Relaxed structures: I4/mcm CuAl2(211) on Cmcm Fe3Al2Si4(010)

3 cells of CuAl2(211) on 3 of Fe3Al2Si4(010), with [1-31] along [001]; the film is strained by +2.8% and −4.6% in the plane and +1.7% along its normal. The learned potential PET-MAD placed the film on the substrate, for up to three pairs of terminations. DFT then relaxed up to 6 Å on each side of the interface, with the rest of the substrate held and the rest of the film rigid, and the same atoms of each slab alone.

The interface (84 Al, 30 Cu, 36 Fe and 48 Si atoms), relaxed in r2SCAN+rVV10:
198
Lattice="0 9.9613 0 -10.862 0 0 0 0 38.4" pbc="T T F"
Si -7.241 2.487 7.505
Si -3.62 2.487 7.505
Si 0.001 2.487 7.505
Al -9.054 1.029 8.631
Al -5.433 1.029 8.631
Al -1.813 1.029 8.631
Al -9.055 3.948 8.635
Al -5.434 3.948 8.635
Al -1.814 3.948 8.635
Si -7.242 7.466 8.662
Si -3.621 7.466 8.662
Si 0 7.466 8.662
Fe -7.245 2.491 9.841
Fe -3.624 2.491 9.841
Fe -0.003 2.491 9.841
Fe -9.055 6.251 9.884
Fe -5.434 6.251 9.884
Fe -1.814 6.251 9.884
Fe -9.053 8.695 9.88
Fe -5.433 8.695 9.88
Fe -1.812 8.695 9.88
Si -7.242 0.145 10.182
Si -3.622 0.145 10.182
Si -0.001 0.145 10.182
Si -7.245 4.836 10.184
Si -3.624 4.836 10.184
Si -0.003 4.836 10.184
Si -7.242 7.475 10.976
Si -3.621 7.475 10.976
Si 0 7.475 10.976
Si -9.054 2.492 11.149
Si -5.433 2.492 11.149
Si -1.812 2.492 11.149
Si -9.052 5.109 11.887
Si -5.431 5.109 11.887
Si -1.811 5.109 11.887
Si -9.052 9.831 11.887
Si -5.431 9.831 11.887
Si -1.81 9.831 11.887
Fe -7.242 1.252 12.261
Fe -3.622 1.252 12.261
Fe -0.001 1.252 12.261
Fe -7.242 3.729 12.261
Fe -3.621 3.729 12.261
Fe -0.001 3.729 12.261
Fe -9.051 7.472 12.304
Fe -5.431 7.472 12.304
Fe -1.81 7.472 12.304
Al -7.241 6.074 13.364
Al -3.621 6.074 13.364
Al 0 6.074 13.364
Al -7.241 8.868 13.364
Al -3.621 8.868 13.364
Al 0 8.868 13.364
Si -9.052 2.49 13.505
Si -5.431 2.49 13.505
Si -1.81 2.49 13.505
Si -9.049 7.474 14.579
Si -5.436 7.475 14.571
Si -1.808 7.468 14.59
Al -7.251 1.107 14.789
Al -3.607 1.105 14.793
Al -0.005 1.1 14.795
Al -7.25 3.868 14.775
Al -3.598 3.867 14.776
Al -0.008 3.876 14.782
Fe -7.251 6.23 15.822
Fe -3.606 6.247 15.843
Fe -9.094 2.486 15.945
Fe -5.412 2.498 15.889
Fe -1.782 2.495 15.933
Fe -0.006 6.229 15.876
Fe -7.25 8.739 15.853
Fe -3.618 8.737 15.881
Fe -0.001 8.729 15.888
Si -5.416 4.852 16.192
Si -9.059 0.173 16.299
Si -5.434 0.177 16.269
Si -1.804 0.17 16.303
Si -9.059 4.825 16.255
Si -1.809 4.828 16.274
Si -9.076 7.48 16.913
Si -5.422 7.471 16.895
Si -1.821 7.488 16.939
Si -7.242 2.487 17.412
Si -3.603 2.467 17.514
Si -10.853 2.498 17.645
Si -7.218 5.121 17.836
Si -10.845 5.114 17.909
Si -3.639 5.155 17.887
Si -7.247 9.805 17.925
Si -3.637 9.845 17.944
Si -10.85 9.806 17.967
Fe -7.241 7.461 18.14
Fe -5.388 3.793 18.224
Fe -5.468 1.241 18.345
Fe -3.651 7.449 18.265
Fe -0.022 7.472 18.274
Fe -1.788 1.213 18.384
Fe -9.009 3.764 18.359
Fe -1.831 3.795 18.359
Fe -9.016 1.188 18.467
Al -8.945 6.105 19.253
Al -5.52 6.083 19.308
Al -1.829 6.089 19.266
Al -9.015 8.719 19.328
Al -5.441 8.807 19.253
Al -1.876 8.822 19.312
Al -6.946 3.288 19.961
Cu -3.519 1.073 20.274
Al -4.058 3.679 20.378
Cu -10.686 4.78 20.371
Al -10.682 0.482 20.631
Al -1.466 2.639 20.594
Al -7.648 0.616 20.716
Cu -7.108 7.709 20.668
Al -9.408 2.789 20.755
Al -3.622 7.247 20.832
Al -0.178 7.408 20.89
Cu -5.496 1.837 21.401
Cu -1.968 5.04 21.451
Al -5.213 9.39 21.676
Al -2.33 9.413 21.738
Al -6.151 5.732 21.783
Al -8.796 6.121 21.768
Cu -9.037 8.659 21.788
Cu -7.534 2.475 22.487
Cu -3.872 5.613 22.715
Cu -0.206 9.108 22.844
Al -3.538 1.459 22.948
Al -10.796 4.65 22.914
Al -0.723 1.63 23.217
Al -7.098 8.091 23.202
Al -5.296 3.569 23.298
Al -1.69 6.931 23.295
Al -8.95 0.485 23.436
Al -4.142 8.007 23.595
Al -2.493 3.821 23.698
Al -7.799 4.696 23.653
Al -6.131 0.715 23.788
Cu -9.428 2.841 23.941
Al -9.826 7.212 23.89
Cu -5.744 6.139 24.133
Cu -2.157 9.524 24.113
Cu -0.503 3.418 25.149
Cu -4.131 0.123 25.211
Cu -7.737 6.737 25.246
Al -7.48 2.445 25.433
Al -3.767 5.745 25.449
Al -0.192 9.114 25.486
Al -4.561 2.578 25.777
Al -0.94 5.899 25.777
Al -8.181 9.219 25.777
Al -2.033 1.404 25.856
Al -9.275 4.724 25.856
Al -5.654 8.045 25.856
Al -10.03 1.527 26.144
Al -6.409 4.848 26.144
Al -2.789 8.168 26.144
Cu -6.104 0.562 26.383
Cu -2.483 3.883 26.383
Cu -9.724 7.203 26.383
Cu -8.065 1.058 27.576
Cu -4.445 4.379 27.576
Cu -0.824 7.699 27.576
Al -4.134 0.109 27.842
Al -0.513 3.429 27.842
Al -7.755 6.749 27.842
Al -1.27 0.183 28.118
Al -8.511 3.503 28.118
Al -4.891 6.823 28.118
Al -5.926 2.352 28.231
Al -2.305 5.673 28.231
Al -9.546 8.993 28.231
Al -3.058 2.519 28.476
Al -10.3 5.84 28.476
Al -6.679 9.16 28.476
Cu -10.066 1.526 28.729
Cu -6.446 4.846 28.729
Cu -2.825 8.167 28.729
Cu -1.177 1.986 30.012
Cu -8.419 5.307 30.012
Cu -4.798 8.627 30.012
Al -8.133 0.978 30.207
Al -4.512 4.299 30.207
Al -0.891 7.619 30.207
Al -2.702 0.022 30.504
Al -9.943 3.343 30.504
Al -6.323 6.663 30.504
Al -5.404 1.03 30.601
Al -1.783 4.35 30.601
Al -9.025 7.67 30.601
Al -10.644 0.051 30.683
Al -7.023 3.372 30.683
Al -3.403 6.692 30.683
Cu -3.352 2.342 30.997
Cu -10.594 5.662 30.997
Cu -6.973 8.983 30.997

The strained slab of I4/mcm CuAl2(211) alone (60 Al and 30 Cu atoms), relaxed in r2SCAN+rVV10:
90
Lattice="0 9.9613 0 -10.862 0 0 0 0 24" pbc="T T F"
Cu -3.35 1.603 6.773
Cu -10.591 4.924 6.773
Cu -6.971 8.245 6.772
Al -10.451 0.617 7.083
Al -6.83 3.938 7.084
Al -3.209 7.257 7.083
Al -1.304 2.906 7.183
Al -8.545 6.227 7.182
Al -4.925 9.547 7.182
Al -7.614 0.621 7.251
Al -3.993 3.941 7.251
Al -0.373 7.261 7.251
Al -9.392 3.005 7.548
Al -5.771 6.326 7.547
Al -2.151 9.645 7.548
Cu -5.491 1.961 7.758
Cu -1.87 5.281 7.759
Cu -9.112 8.602 7.758
Cu -7.452 2.448 9.018
Cu -3.831 5.768 9.018
Cu -0.211 9.088 9.019
Al -3.567 1.487 9.293
Al -10.808 4.808 9.293
Al -7.188 8.128 9.293
Al -0.703 1.648 9.548
Al -7.944 4.968 9.548
Al -4.323 8.289 9.547
Al -8.983 0.442 9.681
Al -5.362 3.762 9.681
Al -1.741 7.082 9.681
Al -6.106 0.584 9.947
Al -2.485 3.904 9.948
Al -9.727 7.225 9.948
Cu -9.432 2.919 10.187
Cu -5.812 6.24 10.187
Cu -2.191 9.56 10.188
Cu -4.13 0.121 11.416
Cu -0.51 3.442 11.416
Cu -7.751 6.762 11.416
Al -7.463 2.462 11.644
Al -3.842 5.783 11.644
Al -0.222 9.103 11.644
Al -2.048 1.42 12.043
Al -4.575 2.594 11.964
Al -9.289 4.74 12.043
Al -0.955 5.914 11.964
Al -5.669 8.06 12.043
Al -8.196 9.235 11.964
Al -10.045 1.543 12.332
Al -6.424 4.863 12.332
Al -2.803 8.184 12.332
Cu -6.118 0.578 12.57
Cu -2.498 3.898 12.57
Cu -9.739 7.219 12.57
Cu -8.08 1.074 13.764
Cu -4.459 4.394 13.764
Cu -0.839 7.715 13.764
Al -4.149 0.124 14.03
Al -0.528 3.445 14.03
Al -7.769 6.765 14.03
Al -1.285 0.198 14.306
Al -8.526 3.519 14.306
Al -4.905 6.839 14.306
Al -5.941 2.368 14.419
Al -2.32 5.688 14.419
Al -9.561 9.009 14.419
Al -3.073 2.535 14.663
Al -10.314 5.855 14.663
Al -6.694 9.175 14.663
Cu -10.081 1.542 14.916
Cu -6.46 4.862 14.916
Cu -2.839 8.182 14.916
Cu -1.192 2.002 16.199
Cu -8.433 5.322 16.199
Cu -4.813 8.643 16.199
Al -8.147 0.994 16.395
Al -4.526 4.314 16.395
Al -0.906 7.635 16.395
Al -2.717 0.038 16.691
Al -9.958 3.358 16.691
Al -6.337 6.679 16.691
Al -5.419 1.045 16.789
Al -1.798 4.366 16.789
Al -9.039 7.686 16.789
Al -10.659 0.067 16.87
Al -7.038 3.387 16.87
Al -3.417 6.708 16.87
Cu -3.367 2.357 17.184
Cu -10.608 5.678 17.184
Cu -6.988 8.998 17.184

The interface (84 Al, 30 Cu, 36 Fe and 48 Si atoms), relaxed in r2SCAN+rVV10:
198
Lattice="0 9.9613 0 -10.862 0 0 0 0 35.84" pbc="T T F"
Si -7.242 7.465 6.609
Si -3.621 7.465 6.609
Si 0 7.465 6.609
Al -9.053 1.132 6.756
Al -5.433 1.132 6.756
Al -1.812 1.132 6.756
Al -9.057 3.851 6.756
Al -5.436 3.851 6.756
Al -1.815 3.851 6.756
Fe -7.241 2.492 7.795
Fe -3.62 2.492 7.795
Fe 0.001 2.492 7.795
Fe -9.056 6.24 7.832
Fe -5.436 6.24 7.832
Fe -1.815 6.24 7.832
Fe -9.055 8.706 7.827
Fe -5.434 8.706 7.827
Fe -1.813 8.706 7.827
Si -7.242 0.136 8.124
Si -3.622 0.136 8.124
Si -0.001 0.136 8.124
Si -7.244 4.848 8.124
Si -3.623 4.848 8.124
Si -0.002 4.848 8.124
Si -7.242 7.475 8.928
Si -3.621 7.475 8.928
Si -0.001 7.475 8.928
Si -9.052 2.491 9.154
Si -5.431 2.491 9.154
Si -1.81 2.491 9.154
Si -9.053 5.119 9.844
Si -5.432 5.119 9.844
Si -1.811 5.119 9.844
Si -9.053 9.823 9.843
Si -5.432 9.823 9.843
Si -1.811 9.823 9.843
Fe -7.242 1.246 10.213
Fe -3.622 1.246 10.213
Fe -0.001 1.246 10.213
Fe -7.242 3.737 10.214
Fe -3.621 3.737 10.214
Fe -0.001 3.737 10.214
Fe -9.051 7.473 10.258
Fe -5.431 7.473 10.258
Fe -1.81 7.473 10.258
Al -7.242 6.062 11.334
Al -3.621 6.062 11.334
Al 0 6.062 11.334
Al -7.242 8.885 11.336
Al -3.622 8.885 11.336
Al -0.001 8.885 11.336
Si -9.053 2.492 11.481
Si -5.432 2.492 11.481
Si -1.812 2.492 11.481
Si -9.047 7.48 12.587
Si -5.436 7.471 12.585
Si -1.814 7.471 12.569
Al -10.848 1.089 12.714
Al -7.234 1.086 12.729
Al -3.643 1.089 12.734
Al -10.841 3.894 12.725
Al -3.635 3.889 12.714
Al -7.227 3.896 12.751
Fe -9.038 2.457 13.791
Fe -5.447 2.499 13.816
Fe -1.802 2.51 13.775
Fe -10.848 6.218 13.85
Fe -3.631 6.286 13.811
Fe -10.849 8.687 13.832
Fe -7.223 6.214 13.897
Fe -7.245 8.704 13.886
Fe -3.643 8.761 13.856
Si -1.807 0.144 14.193
Si -9.04 0.154 14.247
Si -1.812 4.859 14.171
Si -5.449 0.194 14.302
Si -9.03 4.807 14.267
Si -5.402 4.797 14.285
Si -1.811 7.495 14.928
Si -9.054 7.43 14.966
Si -5.461 7.505 14.967
Si -10.836 2.47 15.095
Si -3.604 2.477 15.114
Si -7.255 2.397 15.185
Si -3.56 5.303 15.85
Si -0.034 5.106 15.898
Si -10.847 9.768 15.866
Si -3.617 9.877 15.944
Si -7.159 5.106 15.979
Si -7.284 9.767 15.978
Fe -1.685 1.283 16.181
Fe -1.915 3.786 16.199
Fe -3.626 7.566 16.232
Fe -8.971 3.682 16.286
Fe -7.286 7.442 16.349
Fe -0.028 7.419 16.303
Fe -9.072 1.188 16.365
Fe -5.506 1.245 16.422
Fe -5.054 3.771 16.432
Si -0.104 2.975 17.387
Al -9.101 5.947 17.426
Al -1.905 6.143 17.428
Al -5.323 6.151 17.398
Al -9.179 8.836 17.416
Al -1.78 8.904 17.356
Si -3.379 2.104 17.478
Si -6.955 2.962 17.491
Al -5.49 8.859 17.455
Cu -0.289 0.939 18.421
Al -7.314 0.668 18.755
Cu -3.64 8.1 18.841
Al -3.934 4.124 18.895
Cu -7.138 5.028 18.907
Al -9.043 3.157 19.012
Al -0.039 7.276 18.971
Al -7.675 7.529 19.157
Al -4.431 0.803 19.323
Al -0.804 4.305 19.37
Cu -2.255 2.15 19.779
Al -1.859 9.593 19.824
Cu -9.35 5.503 19.912
Al -9.828 9.55 19.934
Al -6.319 2.938 19.968
Al -2.587 6.256 20.015
Al -5.312 6.408 19.954
Cu -5.742 8.842 19.997
Cu -4.19 2.667 21.127
Cu -7.725 9.355 21.146
Al -0.263 1.644 21.213
Cu -0.439 5.986 21.236
Al -7.436 5.059 21.475
Al -3.778 8.347 21.464
Al -8.319 1.872 21.552
Al -9.179 7.303 21.743
Al -5.667 0.657 21.845
Al -2.017 3.877 21.755
Al -0.863 8.376 21.906
Al -4.506 5.011 21.958
Al -2.788 0.872 22.146
Al -10.038 4.061 22.07
Al -6.398 7.51 22.2
Cu -6.155 3.091 22.423
Cu -9.688 9.808 22.386
Cu -2.431 6.419 22.456
Cu -0.791 0.401 23.566
Cu -8.083 3.686 23.564
Cu -4.399 7.028 23.612
Al -4.122 2.721 23.812
Al -0.458 6.036 23.849
Al -7.736 9.377 23.828
Al -9.571 1.683 24.238
Al -1.236 2.857 24.159
Al -5.95 5.004 24.238
Al -8.477 6.178 24.159
Al -2.33 8.324 24.238
Al -4.857 9.498 24.159
Al -6.705 1.806 24.526
Al -3.085 5.127 24.526
Al -10.326 8.447 24.526
Cu -2.779 0.841 24.765
Cu -10.02 4.162 24.765
Cu -6.4 7.482 24.765
Cu -4.741 1.337 25.958
Cu -1.12 4.658 25.958
Cu -8.362 7.978 25.958
Al -0.809 0.388 26.224
Al -8.051 3.708 26.224
Al -4.43 7.029 26.224
Al -8.807 0.462 26.5
Al -5.187 3.782 26.5
Al -1.566 7.103 26.5
Al -2.601 2.631 26.613
Al -9.843 5.952 26.613
Al -6.222 9.272 26.613
Al -10.596 2.798 26.858
Al -6.975 6.119 26.858
Al -3.354 9.439 26.858
Cu -6.742 1.805 27.111
Cu -3.121 5.125 27.111
Cu -10.362 8.446 27.111
Cu -8.715 2.265 28.394
Cu -5.094 5.586 28.394
Cu -1.474 8.906 28.394
Al -4.808 1.258 28.589
Al -1.187 4.578 28.589
Al -8.429 7.898 28.589
Al -10.239 0.301 28.886
Al -6.619 3.622 28.886
Al -2.998 6.942 28.886
Al -2.08 1.309 28.983
Al -9.321 4.629 28.983
Al -5.7 7.949 28.983
Al -7.319 0.33 29.065
Al -3.699 3.651 29.065
Al -0.078 6.971 29.065
Cu -0.028 2.621 29.379
Cu -7.269 5.941 29.379
Cu -3.649 9.262 29.379

The interface (84 Al, 30 Cu, 36 Fe and 48 Si atoms), relaxed in r2SCAN+rVV10:
198
Lattice="0 9.9613 0 -10.862 0 0 0 0 36" pbc="T T F"
Al -9.055 1.146 6.562
Al -5.435 1.146 6.562
Al -1.814 1.146 6.562
Al -9.059 3.837 6.564
Al -5.438 3.837 6.564
Al -1.817 3.837 6.564
Fe -7.242 2.492 7.597
Fe -3.622 2.492 7.597
Fe -0.001 2.492 7.597
Fe -9.055 6.177 7.616
Fe -5.434 6.177 7.616
Fe -1.813 6.177 7.616
Fe -9.053 8.769 7.61
Fe -5.433 8.769 7.61
Fe -1.812 8.769 7.61
Si -7.242 0.133 7.907
Si -3.622 0.133 7.907
Si -0.001 0.133 7.907
Si -7.244 4.85 7.909
Si -3.624 4.85 7.909
Si -0.003 4.85 7.909
Si -7.242 7.472 8.382
Si -3.621 7.472 8.382
Si -0.001 7.472 8.382
Si -9.052 2.491 8.943
Si -5.432 2.491 8.943
Si -1.811 2.491 8.943
Si -9.052 5.134 9.609
Si -5.432 5.134 9.609
Si -1.811 5.134 9.609
Si -9.053 9.807 9.607
Si -5.432 9.807 9.607
Si -1.811 9.807 9.607
Fe -7.243 1.243 9.995
Fe -3.623 1.243 9.995
Fe -0.002 1.243 9.995
Fe -7.242 3.739 9.997
Fe -3.622 3.739 9.997
Fe -0.001 3.739 9.997
Fe -9.052 7.474 10.013
Fe -5.431 7.474 10.013
Fe -1.811 7.474 10.013
Al -7.242 6.086 11.075
Al -3.621 6.086 11.075
Al 0 6.086 11.075
Al -7.242 8.861 11.076
Al -3.621 8.861 11.076
Al -0.001 8.861 11.076
Si -9.054 2.491 11.259
Si -5.433 2.491 11.259
Si -1.812 2.491 11.259
Si -9.052 7.471 12.328
Si -5.431 7.471 12.328
Si -1.81 7.471 12.328
Al -10.851 1.086 12.486
Al -7.245 1.087 12.492
Al -3.627 1.093 12.479
Al -10.86 3.896 12.485
Al -7.237 3.899 12.488
Al -3.632 3.9 12.49
Fe -9.035 2.486 13.601
Fe -5.446 2.507 13.608
Fe -1.811 2.501 13.578
Fe -10.861 6.232 13.6
Fe -7.244 6.237 13.618
Fe -3.624 6.243 13.612
Fe -10.854 8.703 13.602
Fe -7.244 8.711 13.613
Fe -3.627 8.707 13.601
Si -5.429 0.149 13.977
Si -1.815 0.137 13.95
Si -9.045 0.151 14.005
Si -9.048 4.825 13.981
Si -5.436 4.846 13.999
Si -1.814 4.842 13.969
Si -9.06 7.444 14.705
Si -5.432 7.494 14.711
Si -1.815 7.471 14.697
Si -10.853 2.47 14.936
Si -3.621 2.483 14.94
Si -7.245 2.526 15.016
Si -10.854 5.115 15.623
Si -3.618 5.133 15.648
Si -3.605 9.825 15.642
Si -0.025 9.827 15.624
Si -7.263 5.132 15.665
Si -7.212 9.824 15.652
Fe -5.41 1.271 16.018
Fe -1.808 1.276 15.979
Fe -1.809 3.738 16.022
Fe -7.248 7.479 16.034
Fe -3.615 7.488 16.046
Fe -0.022 7.452 16.031
Fe -9.044 1.226 16.116
Fe -9.059 3.717 16.08
Fe -5.438 3.758 16.096
Al -9.077 8.866 17.031
Al -5.442 6.079 17.118
Al -9.088 5.982 17.206
Al -1.775 5.987 17.186
Al -1.773 8.869 17.154
Al -5.403 8.994 17.247
Si -0.002 2.676 17.336
Si -3.681 2.766 17.337
Si -7.121 2.068 17.397
Si -3.578 7.4 18.302
Si -7.312 7.522 18.301
Al -1.936 1.208 18.371
Si -10.814 7.492 18.36
Cu -5.077 1.111 18.692
Al -8.719 3.671 18.662
Cu -1.783 3.963 18.662
Al -9.331 0.949 18.769
Al -5.762 4.002 18.931
Cu -9.09 8.575 19.523
Cu -0.665 9.457 19.523
Al -10.639 5.295 19.615
Al -5.413 6.98 19.742
Cu -7.14 1.986 19.812
Al -6.726 9.459 19.804
Al -3.52 9.441 19.919
Al -0.348 2.483 20.022
Al -3.517 2.663 19.954
Cu -3.617 5.173 19.98
Al -1.805 7 19.959
Al -7.895 5.801 20.078
Cu -9.093 2.221 21.228
Cu -5.566 5.372 21.436
Al -5.288 1.184 21.516
Al -1.746 4.466 21.538
Cu -1.794 8.785 21.588
Al -10.547 0.149 21.767
Al -8.983 7.814 21.809
Al -2.333 1.264 22.01
Al -7.061 3.445 21.953
Al -9.634 4.636 22.021
Al -6.068 8.043 22.042
Al -3.513 6.783 22.081
Al -7.842 0.361 22.34
Al -4.276 3.558 22.449
Cu -0.264 2.619 22.513
Al -0.66 6.834 22.5
Cu -3.909 9.28 22.542
Cu -7.526 5.947 22.591
Cu -2.216 3.167 23.773
Cu -9.475 6.471 23.82
Cu -5.844 9.848 23.778
Al -9.169 2.216 23.964
Al -5.55 5.528 24.021
Al -1.934 8.85 24.065
Al -3.765 1.163 24.438
Al -6.293 2.337 24.359
Al -0.145 4.483 24.438
Al -2.672 5.657 24.359
Al -7.386 7.804 24.438
Al -9.913 8.978 24.359
Al -0.9 1.286 24.727
Al -8.141 4.606 24.727
Al -4.521 7.927 24.727
Cu -7.835 0.321 24.965
Cu -4.215 3.641 24.965
Cu -0.594 6.962 24.965
Cu -9.797 0.817 26.159
Cu -6.177 4.138 26.159
Cu -2.556 7.458 26.159
Al -2.245 3.188 26.425
Al -9.486 6.508 26.425
Al -5.866 9.829 26.425
Al -10.243 3.262 26.701
Al -6.623 6.582 26.701
Al -3.002 9.903 26.701
Al -7.658 2.111 26.814
Al -4.037 5.431 26.814
Al -0.416 8.752 26.814
Al -4.79 2.278 27.058
Al -1.169 5.598 27.058
Al -8.411 8.919 27.058
Cu -0.936 1.285 27.311
Cu -8.178 4.605 27.311
Cu -4.557 7.926 27.311
Cu -2.909 1.745 28.594
Cu -10.15 5.066 28.594
Cu -6.53 8.386 28.594
Al -9.864 0.737 28.79
Al -6.244 4.058 28.79
Al -2.623 7.378 28.79
Al -0.813 3.102 29.086
Al -8.055 6.422 29.086
Al -4.434 9.742 29.086
Al -7.136 0.788 29.184
Al -3.515 4.109 29.184
Al -10.757 7.429 29.184
Al -8.755 3.131 29.265
Al -5.135 6.451 29.265
Al -1.514 9.771 29.265
Cu -5.084 2.1 29.579
Cu -1.464 5.421 29.579
Cu -8.705 8.741 29.579
